Relaxed structures from a DFT study of an O vacancy in a stack of monoclinic HfO2(001) between Ti3AlC(001) electrodes

They can include metastable forms and reference structures, such as a clean host or a free molecule. Learned potentials proposed many of the starting structures, and made any amorphous part.

A periodic cell (Al24C16Hf60O119Ti56, net moment 0.3 μB), relaxed in r2SCAN:
275
Lattice="11.465 0 0 0.1213 11.555 0 -0.1703 -0.0264 27.0617" pbc="T T T"
Al 5.265 0.04 0.01
Al 11.003 0.037 0.049
Ti 5.621 3.123 0.001
Ti 2.595 6.074 0.037
Al 8.377 8.843 0.015
Al 8.287 3.099 0.223
Al 5.438 5.797 0.209
Al 2.543 8.813 0.174
Ti 1.074 1.587 1.828
Ti 6.871 10.226 1.832
Ti 3.906 1.58 1.858
Ti 1.109 4.43 1.88
Ti 9.723 7.319 1.931
C 2.46 0.125 1.961
C 8.206 0.112 2.026
Ti 6.752 1.529 2.015
Ti 9.67 1.545 2.049
C 11.107 3.001 2.046
Ti 3.923 4.41 2.03
Ti 1.072 7.284 2.049
Ti 6.905 7.373 1.984
C 5.43 8.77 1.989
C 11.168 8.776 2.016
Ti 4.038 10.245 2.01
Ti 9.716 10.199 1.974
C 5.375 3.003 2.091
Ti 9.735 4.487 2.128
C 2.538 5.885 2.105
C 8.28 5.891 2.076
Ti 4.006 7.308 2.128
Ti 1.128 10.239 2.069
Ti 6.827 4.459 2.228
Ti 8.122 0.03 4.104
Al 5.336 0.109 4.114
Al 11.071 0.131 4.086
Ti 2.527 0.223 4.068
Al 2.507 2.995 4.13
Ti 11.224 3.043 4.143
Ti 11.083 8.7 4.114
Al 2.573 8.769 4.11
Al 8.297 8.774 4.121
Ti 5.53 8.854 4.099
Ti 5.283 2.91 4.177
Al 8.252 2.98 4.16
Ti 2.461 5.778 4.18
Al 5.405 5.894 4.177
Al 11.141 5.884 4.173
Ti 8.337 5.982 4.21
Ti 1.134 10.227 6.045
Ti 9.669 1.531 6.141
C 2.474 0.111 6.164
C 8.21 0.1 6.187
C 11.101 2.995 6.243
Ti 6.841 4.429 6.199
Ti 3.989 7.334 6.162
C 5.436 8.777 6.181
C 11.161 8.772 6.221
Ti 9.711 10.18 6.178
Ti 4.063 10.27 6.201
Ti 6.735 1.476 6.289
Ti 1.099 1.594 6.277
C 5.391 2.983 6.275
Ti 3.926 4.41 6.283
Ti 9.735 4.483 6.27
C 2.54 5.892 6.288
Ti 1.068 7.287 6.284
Ti 6.899 7.369 6.299
Ti 3.92 1.547 6.386
Ti 1.103 4.429 6.449
C 8.267 5.893 6.378
Ti 9.703 7.349 6.415
Ti 6.887 10.207 6.373
Al 2.566 8.878 8.027
Al 11.038 0.036 8.078
Al 8.277 2.921 8.071
Al 5.404 5.862 8.126
Al 5.301 0.065 8.347
Ti 8.283 0.176 8.299
Al 2.588 3.061 8.298
Al 11.098 5.86 8.265
Ti 5.378 8.609 8.264
Ti 11.317 8.96 8.347
Ti 2.389 11.543 8.272
Ti 11.101 2.751 8.378
Ti 5.344 3.19 8.354
Ti 2.653 6.152 8.435
Al 8.408 8.933 8.427
Ti 8.281 5.522 8.542
O 3.576 3.201 9.919
O 2.462 0.71 10.021
O 10.323 5.846 9.96
O 5.743 8.269 10.137
O 8.026 0.907 10.165
O 0.24 2.369 10.338
O 11.284 8.605 10.274
O 5.266 11.475 10.293
O 7.581 4.814 10.524
O 2.564 6.725 10.457
Hf 6.411 6.425 10.886
Hf 1.817 8.533 10.875
Hf 4.043 1.546 11.023
Hf 10.94 4.116 10.964
Hf 7.764 2.823 11.108
Hf 8.837 10.908 11.101
Hf 0.841 0.639 11.245
Hf 3.2 4.936 11.21
Hf 10.136 7.362 11.351
Hf 5.431 9.772 11.378
O 5.819 2.493 11.509
O 8.121 7.24 11.643
O 10.394 0.103 11.732
O 1.226 4.682 11.706
O 3.489 9.401 11.682
O 5.091 5.369 12.09
O 9.614 3.089 12.155
O 7.342 10.041 12.241
O 2.731 0.763 12.441
O 0.558 7.604 12.408
O 1.24 10.172 12.475
O 3.539 3.166 12.557
O 10.395 5.582 12.584
O 5.839 7.851 12.648
O 8.103 0.908 12.658
O 9.705 8.771 12.888
O 0.477 1.665 13.047
O 7.385 3.842 13.06
O 2.868 6.058 13.129
O 5.096 10.851 13.159
Hf 5.417 3.54 13.448
Hf 9.96 1.232 13.522
Hf 0.869 5.828 13.549
Hf 7.714 8.188 13.495
Hf 3.075 10.457 13.527
Hf 9.08 4.543 13.891
Hf 4.535 6.844 13.919
Hf 11.473 9.172 13.892
Hf 6.893 11.507 13.938
Hf 2.234 2.223 13.98
O 5.823 1.739 14.28
O 1.296 4.005 14.333
O 8.226 6.386 14.28
O 3.581 8.624 14.293
O 10.58 11.004 14.336
O 10 2.877 14.849
O 5.459 5.152 14.83
O 0.914 7.466 14.942
O 7.793 9.806 14.868
O 3.105 0.508 14.975
O 8.476 0.798 15.205
O 3.901 3.103 15.185
O 10.819 5.419 15.179
O 6.267 7.739 15.201
O 1.655 10.03 15.166
O 8.061 4.249 15.73
O 10.349 8.814 15.663
O 1.144 1.901 15.777
O 3.57 6.566 15.812
O 5.899 11.206 15.799
Hf 0.236 3.736 16.135
Hf 7.147 6.06 16.134
Hf 9.482 10.657 16.124
Hf 4.783 1.414 16.151
Hf 2.581 8.336 16.152
Hf 8.54 2.435 16.539
Hf 1.636 0.095 16.584
Hf 3.987 4.722 16.56
Hf 10.886 7.049 16.552
Hf 6.32 9.366 16.56
O 1.974 4.462 16.911
O 4.312 9.105 16.91
O 6.537 2.109 16.957
O 8.878 6.712 16.964
O 11.214 11.311 16.956
O 10.417 2.706 17.472
O 5.879 5.037 17.504
O 1.315 7.317 17.54
O 8.217 9.641 17.51
O 3.533 0.387 17.553
O 8.82 0.565 17.788
O 4.268 2.843 17.791
O 11.175 5.178 17.802
O 6.615 7.495 17.808
O 2.053 9.78 17.829
O 1.267 1.105 18.408
O 8.163 3.457 18.385
O 3.624 5.686 18.444
O 10.513 8.125 18.354
O 5.951 10.361 18.424
Hf 10.714 0.827 18.747
Hf 6.175 3.097 18.766
Hf 1.613 5.443 18.768
Hf 8.504 7.793 18.777
Hf 3.95 10.067 18.789
Hf 3.01 1.799 19.186
Hf 9.888 4.184 19.165
Hf 5.361 6.456 19.189
Hf 0.776 8.753 19.204
Hf 7.681 11.113 19.177
O 2.021 3.576 19.509
O 4.355 8.227 19.537
O 11.365 10.589 19.619
O 9.058 6.036 19.667
O 10.772 2.498 20.037
O 1.674 7.077 20.137
O 3.887 0.122 20.161
O 6.286 4.767 20.164
O 8.571 9.417 20.155
O 4.759 2.704 20.341
O 9.255 0.406 20.361
O 0.146 5.023 20.444
O 7.024 7.357 20.41
O 2.462 9.632 20.536
O 8.817 3.872 20.964
O 11.142 8.411 21.006
O 6.674 10.846 20.994
O 1.969 1.482 21.078
O 4.377 6.173 21.06
Hf 5.539 1.007 21.346
Hf 1.009 3.304 21.341
Hf 7.929 5.669 21.438
Hf 3.411 7.941 21.433
Hf 10.294 10.288 21.4
Hf 9.226 2.051 21.707
Hf 4.873 4.325 21.799
Hf 0.238 6.641 21.822
Hf 7.112 9.008 21.822
Hf 2.473 11.221 21.92
O 2.815 3.952 22.103
O 7.269 1.663 22.207
O 5.098 8.756 22.192
O 0.512 10.898 22.375
O 11.125 2.29 22.508
O 9.736 5.971 22.503
O 2.111 6.859 22.669
O 4.236 0.031 22.79
O 6.692 4.647 22.835
O 9.07 9.229 22.762
O 9.554 0.233 22.932
O 5.022 2.47 22.904
O 7.43 7.21 22.963
O 0.549 4.726 23.122
O 2.849 9.337 23.288
O 8.858 3.139 23.577
O 11.33 7.765 23.608
O 4.44 5.32 23.659
O 6.782 10.09 23.66
O 1.935 0.719 23.862
Hf 2.492 4.883 23.916
Hf -0.071 0.85 23.96
Hf 6.968 2.552 24.091
Hf 9.317 7.384 24.053
Hf 4.802 9.796 24.108
Hf 3.767 1.589 24.326
Hf 10.318 4.284 24.273
Hf 6.139 6.186 24.43
Hf 8.647 10.679 24.374
Hf 1.619 8.145 24.499
O 5.333 7.989 24.865
O 7.616 0.821 24.953
O 2.653 3.215 25.019
O 8.166 5.99 25.018
O 11.142 2.595 25.056
O 2.244 6.393 25.174
O 5.352 2.362 25.316
O 10.562 11.248 25.308
O 9.042 8.865 25.413
O 4.288 11.454 25.415
Al 2.406 3.036 26.947
Al 10.886 5.815 26.948
Ti 5.168 8.495 26.906
Ti 2.523 11.437 26.929
Ti 7.909 0.376 26.986
Ti 10.871 3.024 26.96
Ti 7.987 5.689 26.979
Ti 11.032 8.722 26.977

A periodic cell (Al24C16Hf60O119Ti56, net moment 0.4 μB), relaxed in r2SCAN:
275
Lattice="11.465 0 0 0.1213 11.555 0 -0.1703 -0.0264 27.0617" pbc="T T T"
Al 5.264 0.04 0.01
Al 11.001 0.037 0.048
Ti 5.62 3.124 0
Ti 2.594 6.075 0.037
Al 8.377 8.844 0.015
Al 8.285 3.099 0.223
Al 5.437 5.798 0.208
Al 2.542 8.814 0.174
Ti 1.072 1.587 1.827
Ti 6.87 10.226 1.832
Ti 3.904 1.581 1.857
Ti 1.108 4.431 1.88
Ti 9.721 7.32 1.931
C 2.458 0.125 1.96
C 8.204 0.113 2.025
Ti 6.751 1.529 2.015
Ti 9.668 1.546 2.048
C 11.106 3.002 2.046
Ti 3.922 4.411 2.029
Ti 1.071 7.284 2.05
Ti 6.904 7.373 1.984
C 5.429 8.77 1.989
C 11.167 8.777 2.017
Ti 4.037 10.245 2.01
Ti 9.715 10.2 1.974
C 5.373 3.004 2.091
Ti 9.734 4.487 2.127
C 2.536 5.886 2.106
C 8.278 5.891 2.075
Ti 4.005 7.309 2.128
Ti 1.127 10.239 2.069
Ti 6.825 4.459 2.227
Ti 8.121 0.03 4.103
Al 5.334 0.109 4.113
Al 11.07 0.131 4.086
Ti 2.526 0.224 4.068
Al 2.505 2.995 4.13
Ti 11.223 3.044 4.143
Ti 11.081 8.7 4.115
Al 2.572 8.769 4.11
Al 8.295 8.775 4.121
Ti 5.529 8.854 4.099
Ti 5.28 2.911 4.176
Al 8.251 2.981 4.16
Ti 2.459 5.778 4.18
Al 5.403 5.894 4.176
Al 11.139 5.884 4.173
Ti 8.335 5.983 4.21
Ti 1.132 10.227 6.045
Ti 9.668 1.531 6.14
C 2.472 0.112 6.164
C 8.209 0.1 6.186
C 11.099 2.995 6.242
Ti 6.839 4.429 6.197
Ti 3.987 7.334 6.162
C 5.434 8.777 6.18
C 11.158 8.772 6.222
Ti 9.709 10.181 6.177
Ti 4.062 10.271 6.201
Ti 6.733 1.476 6.286
Ti 1.098 1.595 6.277
C 5.388 2.983 6.273
Ti 3.924 4.41 6.282
Ti 9.732 4.483 6.269
C 2.538 5.892 6.288
Ti 1.066 7.287 6.284
Ti 6.897 7.369 6.297
Ti 3.918 1.548 6.385
Ti 1.101 4.429 6.449
C 8.264 5.893 6.378
Ti 9.7 7.349 6.416
Ti 6.885 10.206 6.37
Al 2.564 8.879 8.027
Al 11.036 0.036 8.078
Al 8.274 2.919 8.069
Al 5.401 5.861 8.128
Al 5.299 0.066 8.345
Ti 8.282 0.174 8.297
Al 2.587 3.062 8.298
Al 11.095 5.861 8.265
Ti 5.376 8.609 8.263
Ti 11.314 8.961 8.348
Ti 2.387 11.544 8.272
Ti 11.099 2.752 8.377
Ti 5.343 3.188 8.352
Ti 2.65 6.152 8.436
Al 8.405 8.934 8.422
Ti 8.271 5.514 8.54
O 3.574 3.202 9.92
O 2.463 0.71 10.022
O 10.334 5.848 9.964
O 5.742 8.273 10.136
O 8.028 0.916 10.162
O 0.24 2.369 10.336
O 11.281 8.608 10.276
O 5.267 11.479 10.292
O 7.586 4.824 10.523
O 2.561 6.726 10.457
Hf 6.41 6.431 10.887
Hf 1.816 8.535 10.875
Hf 4.043 1.548 11.023
Hf 10.944 4.117 10.966
Hf 7.764 2.831 11.105
Hf 8.835 10.917 11.1
Hf 0.842 0.64 11.245
Hf 3.201 4.938 11.209
Hf 10.139 7.362 11.353
Hf 5.431 9.776 11.377
O 5.82 2.498 11.506
O 8.122 7.248 11.639
O 10.394 0.104 11.733
O 1.229 4.681 11.708
O 3.489 9.403 11.682
O 5.092 5.373 12.089
O 9.613 3.092 12.154
O 7.342 10.045 12.24
O 2.731 0.766 12.441
O 0.56 7.606 12.409
O 1.24 10.174 12.475
O 3.541 3.168 12.557
O 10.398 5.584 12.586
O 5.84 7.854 12.648
O 8.103 0.91 12.658
O 9.706 8.769 12.893
O 0.477 1.668 13.046
O 7.385 3.848 13.058
O 2.869 6.061 13.129
O 5.096 10.857 13.157
Hf 5.418 3.543 13.448
Hf 9.96 1.234 13.523
Hf 7.715 8.191 13.495
Hf 3.076 10.459 13.527
Hf 0.871 5.831 13.55
Hf 9.08 4.545 13.891
Hf 4.536 6.847 13.919
Hf 0.008 9.174 13.893
Hf 6.893 11.51 13.938
Hf 2.235 2.225 13.98
O 5.825 1.743 14.281
O 1.297 4.007 14.335
O 8.226 6.388 14.279
O 3.582 8.627 14.294
O 10.581 11.006 14.337
O 10 2.879 14.848
O 5.459 5.154 14.829
O 0.915 7.468 14.943
O 7.793 9.809 14.868
O 3.105 0.511 14.975
O 8.476 0.8 15.204
O 3.902 3.105 15.186
O 10.82 5.421 15.18
O 6.268 7.741 15.201
O 1.655 10.033 15.166
O 8.06 4.251 15.729
O 10.351 8.817 15.665
O 1.143 1.903 15.776
O 3.57 6.568 15.811
O 5.899 11.208 15.798
Hf 0.237 3.738 16.136
Hf 7.147 6.062 16.134
Hf 9.482 10.659 16.124
Hf 4.783 1.416 16.152
Hf 2.582 8.339 16.152
Hf 8.54 2.437 16.538
Hf 1.635 0.098 16.584
Hf 3.988 4.725 16.56
Hf 10.887 7.052 16.552
Hf 6.32 9.368 16.56
O 1.974 4.463 16.912
O 4.312 9.107 16.91
O 6.537 2.109 16.959
O 8.878 6.714 16.964
O 11.214 11.314 16.956
O 10.417 2.709 17.471
O 5.879 5.041 17.503
O 1.315 7.319 17.54
O 8.217 9.644 17.509
O 3.533 0.389 17.553
O 8.82 0.568 17.788
O 4.269 2.845 17.791
O 11.176 5.181 17.803
O 6.616 7.499 17.808
O 2.053 9.782 17.83
O 1.267 1.108 18.407
O 8.163 3.461 18.384
O 3.623 5.689 18.444
O 10.513 8.128 18.354
O 5.951 10.364 18.423
Hf 10.715 0.829 18.747
Hf 6.175 3.098 18.767
Hf 1.613 5.444 18.769
Hf 8.504 7.795 18.777
Hf 3.95 10.069 18.79
Hf 3.01 1.801 19.186
Hf 9.887 4.187 19.165
Hf 5.361 6.458 19.188
Hf 0.776 8.755 19.204
Hf 7.682 11.115 19.177
O 2.022 3.578 19.51
O 4.355 8.229 19.537
O 11.365 10.592 19.619
O 9.058 6.039 19.668
O 10.771 2.501 20.036
O 1.674 7.079 20.137
O 3.886 0.124 20.16
O 6.285 4.769 20.164
O 8.57 9.419 20.154
O 4.759 2.705 20.341
O 9.254 0.408 20.36
O 0.146 5.025 20.444
O 7.024 7.359 20.411
O 2.461 9.634 20.536
O 8.816 3.874 20.963
O 11.141 8.413 21.006
O 6.673 10.848 20.993
O 1.969 1.484 21.077
O 4.376 6.175 21.06
Hf 5.537 1.008 21.347
Hf 1.008 3.305 21.341
Hf 7.927 5.67 21.438
Hf 3.41 7.942 21.433
Hf 10.293 10.291 21.4
Hf 9.225 2.053 21.707
Hf 4.872 4.327 21.799
Hf 0.237 6.643 21.821
Hf 7.111 9.009 21.821
Hf 2.471 11.223 21.92
O 2.814 3.952 22.104
O 7.268 1.665 22.207
O 5.097 8.757 22.191
O 0.511 10.899 22.377
O 11.126 2.288 22.506
O 9.736 5.973 22.503
O 2.109 6.859 22.669
O 4.234 0.032 22.79
O 6.691 4.648 22.834
O 9.069 9.231 22.761
O 9.552 0.235 22.932
O 5.021 2.471 22.905
O 7.429 7.211 22.964
O 0.546 4.726 23.124
O 2.848 9.337 23.289
O 8.857 3.141 23.576
O 11.329 7.768 23.608
O 4.439 5.321 23.66
O 6.78 10.092 23.658
O 1.933 0.721 23.862
Hf 2.49 4.882 23.916
Hf -0.073 0.853 23.961
Hf 6.967 2.553 24.09
Hf 9.317 7.386 24.053
Hf 4.8 9.797 24.108
Hf 3.766 1.591 24.326
Hf 10.312 4.292 24.275
Hf 6.139 6.186 24.429
Hf 8.645 10.68 24.372
Hf 1.618 8.145 24.499
O 5.335 7.99 24.865
O 7.615 0.822 24.953
O 2.651 3.216 25.019
O 8.169 5.986 25.015
O 11.138 2.6 25.054
O 2.242 6.393 25.174
O 5.35 2.362 25.316
O 10.56 11.248 25.307
O 9.034 8.866 25.412
O 4.286 11.454 25.415
Al 2.405 3.037 26.948
Al 10.886 5.818 26.948
Ti 5.167 8.496 26.906
Ti 2.523 11.436 26.928
Ti 7.907 0.377 26.985
Ti 10.869 3.026 26.959
Ti 7.987 5.687 26.978
Ti 11.033 8.723 26.978

A periodic cell (Al24C16Hf60O119Ti56, net moment 2 μB), relaxed in r2SCAN:
275
Lattice="11.465 0 0 0.1213 11.555 0 -0.1703 -0.0264 27.0617" pbc="T T T"
Al 5.26 0.044 0.009
Ti 5.615 3.129 0
Ti 2.587 6.08 0.036
Al 8.37 8.848 0.014
Al 10.998 0.05 0.051
Al 8.281 3.105 0.217
Al 5.423 5.804 0.211
Al 2.534 8.821 0.172
Ti 1.072 1.596 1.829
Ti 6.864 10.232 1.832
Ti 3.902 1.583 1.856
Ti 1.097 4.443 1.872
Ti 9.717 7.322 1.928
C 2.454 0.129 1.962
C 8.2 0.117 2.022
Ti 6.747 1.536 2.012
Ti 9.665 1.551 2.044
C 11.102 3.008 2.044
Ti 3.914 4.414 2.031
Ti 1.068 7.292 2.047
Ti 6.897 7.378 1.987
C 5.423 8.775 1.989
C 11.161 8.779 2.004
Ti 4.031 10.248 2.009
Ti 9.71 10.203 1.972
C 5.367 3.009 2.09
Ti 9.73 4.495 2.117
C 2.531 5.891 2.105
C 8.272 5.897 2.083
Ti 3.998 7.314 2.128
Ti 1.119 10.247 2.066
Ti 6.819 4.464 2.227
Ti 8.115 0.035 4.1
Al 5.33 0.113 4.112
Al 11.065 0.136 4.083
Ti 2.521 0.228 4.067
Al 2.499 3 4.128
Ti 11.216 3.052 4.14
Ti 11.078 8.706 4.108
Al 2.566 8.774 4.108
Al 8.291 8.777 4.119
Ti 5.523 8.859 4.098
Ti 5.276 2.915 4.174
Al 8.248 2.985 4.158
Ti 2.453 5.783 4.18
Al 5.398 5.899 4.176
Al 11.134 5.889 4.17
Ti 8.331 5.984 4.213
Ti 1.128 10.231 6.043
Ti 9.663 1.535 6.139
C 2.467 0.115 6.163
C 8.204 0.104 6.183
C 11.095 2.999 6.24
Ti 6.835 4.432 6.196
Ti 3.983 7.337 6.162
C 5.43 8.781 6.179
C 11.154 8.775 6.218
Ti 9.705 10.185 6.172
Ti 4.057 10.274 6.2
Ti 6.729 1.479 6.284
Ti 1.093 1.599 6.275
C 5.384 2.987 6.271
Ti 3.92 4.414 6.28
Ti 9.728 4.486 6.271
C 2.534 5.896 6.287
Ti 1.062 7.292 6.283
Ti 6.892 7.372 6.297
Ti 3.914 1.551 6.383
Ti 1.097 4.433 6.448
C 8.26 5.897 6.38
Ti 9.697 7.353 6.416
Ti 6.881 10.21 6.367
Al 2.56 8.883 8.027
Al 11.033 0.039 8.075
Al 8.269 2.92 8.069
Al 5.398 5.864 8.128
Ti 2.262 -0.008 8.27
Al 5.296 0.069 8.344
Ti 8.28 0.174 8.294
Al 2.583 3.066 8.296
Ti 5.338 3.189 8.35
Al 11.093 5.865 8.265
Ti 5.373 8.613 8.262
Ti 11.308 8.965 8.346
Ti 11.096 2.754 8.376
Ti 2.647 6.156 8.435
Al 8.4 8.94 8.416
Ti 8.27 5.512 8.542
O 3.576 3.205 9.916
O 2.461 0.716 10.019
O 10.33 5.848 9.962
O 5.741 8.273 10.135
O 8.03 0.92 10.158
O 0.237 2.367 10.336
O 11.279 8.603 10.274
O 5.266 11.48 10.291
O 7.588 4.826 10.527
O 2.562 6.728 10.456
Hf 6.409 6.432 10.886
Hf 1.815 8.537 10.873
Hf 4.043 1.55 11.021
Hf 10.943 4.116 10.964
Hf 7.763 2.834 11.104
Hf 8.832 10.92 11.099
Hf 0.842 0.638 11.244
Hf 3.202 4.939 11.207
Hf 10.141 7.358 11.356
Hf 5.432 9.776 11.376
O 5.82 2.498 11.505
O 8.123 7.253 11.634
O 10.393 0.104 11.732
O 1.229 4.681 11.706
O 3.49 9.403 11.68
O 5.092 5.372 12.089
O 9.614 3.091 12.154
O 7.344 10.044 12.239
O 2.732 0.764 12.439
O 0.561 7.605 12.409
O 1.24 10.173 12.474
O 3.54 3.167 12.555
O 10.398 5.582 12.585
O 5.841 7.853 12.646
O 8.103 0.909 12.656
O 9.708 8.765 12.896
O 0.478 1.666 13.046
O 7.386 3.846 13.059
O 2.87 6.06 13.128
O 5.097 10.853 13.157
Hf 5.418 3.541 13.447
Hf 9.961 1.232 13.522
Hf 0.873 5.828 13.549
Hf 7.716 8.189 13.493
Hf 3.077 10.457 13.525
Hf 9.081 4.543 13.891
Hf 4.537 6.845 13.918
Hf 0.01 9.172 13.893
Hf 6.894 11.507 13.938
Hf 2.236 2.223 13.978
O 5.825 1.74 14.279
O 1.299 4.005 14.333
O 8.227 6.386 14.276
O 3.583 8.625 14.292
O 10.582 11.004 14.336
O 10.002 2.877 14.848
O 5.461 5.152 14.828
O 0.917 7.466 14.943
O 7.795 9.807 14.867
O 3.107 0.509 14.973
O 8.478 0.799 15.203
O 3.904 3.103 15.183
O 10.822 5.419 15.179
O 6.269 7.739 15.2
O 1.658 10.03 15.165
O 8.064 4.248 15.729
O 10.353 8.815 15.665
O 1.145 1.9 15.775
O 3.571 6.565 15.81
O 5.901 11.205 15.798
Hf 4.785 1.414 16.15
Hf 0.238 3.736 16.135
Hf 7.149 6.059 16.133
Hf 9.484 10.656 16.123
Hf 2.584 8.336 16.151
Hf 8.543 2.434 16.538
Hf 1.638 0.095 16.582
Hf 3.99 4.722 16.558
Hf 10.889 7.048 16.552
Hf 6.323 9.365 16.559
O 1.976 4.46 16.91
O 4.315 9.103 16.909
O 6.539 2.107 16.955
O 8.88 6.71 16.962
O 11.216 11.31 16.955
O 10.42 2.705 17.471
O 5.881 5.035 17.502
O 1.318 7.315 17.539
O 8.219 9.64 17.509
O 3.536 0.385 17.551
O 8.822 0.564 17.787
O 4.271 2.841 17.789
O 11.178 5.176 17.801
O 6.618 7.494 17.806
O 2.055 9.778 17.828
O 1.27 1.104 18.407
O 8.165 3.456 18.383
O 3.626 5.685 18.442
O 10.516 8.122 18.355
O 5.954 10.36 18.423
Hf 10.717 0.823 18.747
Hf 6.178 3.094 18.765
Hf 1.615 5.442 18.767
Hf 8.506 7.789 18.776
Hf 3.952 10.064 18.787
Hf 3.013 1.797 19.183
Hf 9.891 4.182 19.165
Hf 5.364 6.454 19.187
Hf 0.78 8.751 19.203
Hf 7.684 11.109 19.177
O 2.026 3.574 19.508
O 4.359 8.225 19.535
O 11.367 10.586 19.618
O 9.061 6.033 19.667
O 10.775 2.495 20.037
O 1.677 7.075 20.136
O 3.889 0.12 20.159
O 6.289 4.764 20.161
O 8.576 9.414 20.155
O 4.762 2.701 20.339
O 9.257 0.402 20.361
O 0.149 5.021 20.441
O 7.027 7.355 20.409
O 2.465 9.629 20.534
O 8.818 3.867 20.962
O 11.147 8.409 21.009
O 6.678 10.842 20.994
O 1.97 1.479 21.075
O 4.38 6.171 21.058
Hf 5.543 1.003 21.343
Hf 1.015 3.302 21.338
Hf 7.93 5.665 21.438
Hf 3.415 7.939 21.431
Hf 10.295 10.283 21.4
Hf 9.228 2.047 21.704
Hf 4.877 4.321 21.796
Hf 0.241 6.638 21.822
Hf 7.119 9.001 21.823
Hf 2.477 11.218 21.917
O 2.821 3.943 22.102
O 7.272 1.66 22.204
O 5.103 8.753 22.192
O 0.516 10.893 22.373
O 11.125 2.297 22.513
O 9.738 5.957 22.506
O 2.115 6.857 22.666
O 4.241 0.029 22.787
O 6.693 4.644 22.835
O 9.077 9.224 22.765
O 9.557 0.23 22.934
O 5.028 2.466 22.902
O 7.435 7.204 22.961
O 0.562 4.721 23.108
O 2.852 9.338 23.286
O 8.859 3.136 23.576
O 11.335 7.745 23.619
O 4.44 5.316 23.654
O 6.788 10.083 23.663
O 1.938 0.718 23.856
Hf 2.497 4.882 23.913
Hf -0.067 0.842 23.955
Hf 6.97 2.548 24.09
Hf 9.321 7.362 24.07
Hf 4.804 9.802 24.106
Hf 10.339 4.264 24.25
Hf 3.768 1.592 24.321
Hf 6.127 6.196 24.427
Hf 8.653 10.67 24.374
Hf 1.625 8.145 24.499
O 5.322 7.993 24.865
O 7.619 0.815 24.95
O 2.653 3.215 25.017
O 8.127 6.022 25.046
O 11.155 2.582 25.061
O 2.249 6.392 25.172
O 5.352 2.366 25.314
O 10.58 11.234 25.308
O 9.059 8.863 25.422
O 4.287 11.459 25.413
Al 2.402 3.041 26.948
Al 10.872 5.826 26.924
Ti 5.156 8.503 26.907
Ti 2.52 11.444 26.932
Ti 7.901 0.381 26.983
Ti 10.87 3.016 26.96
Ti 7.964 5.699 26.991
Ti 11.018 8.751 26.965
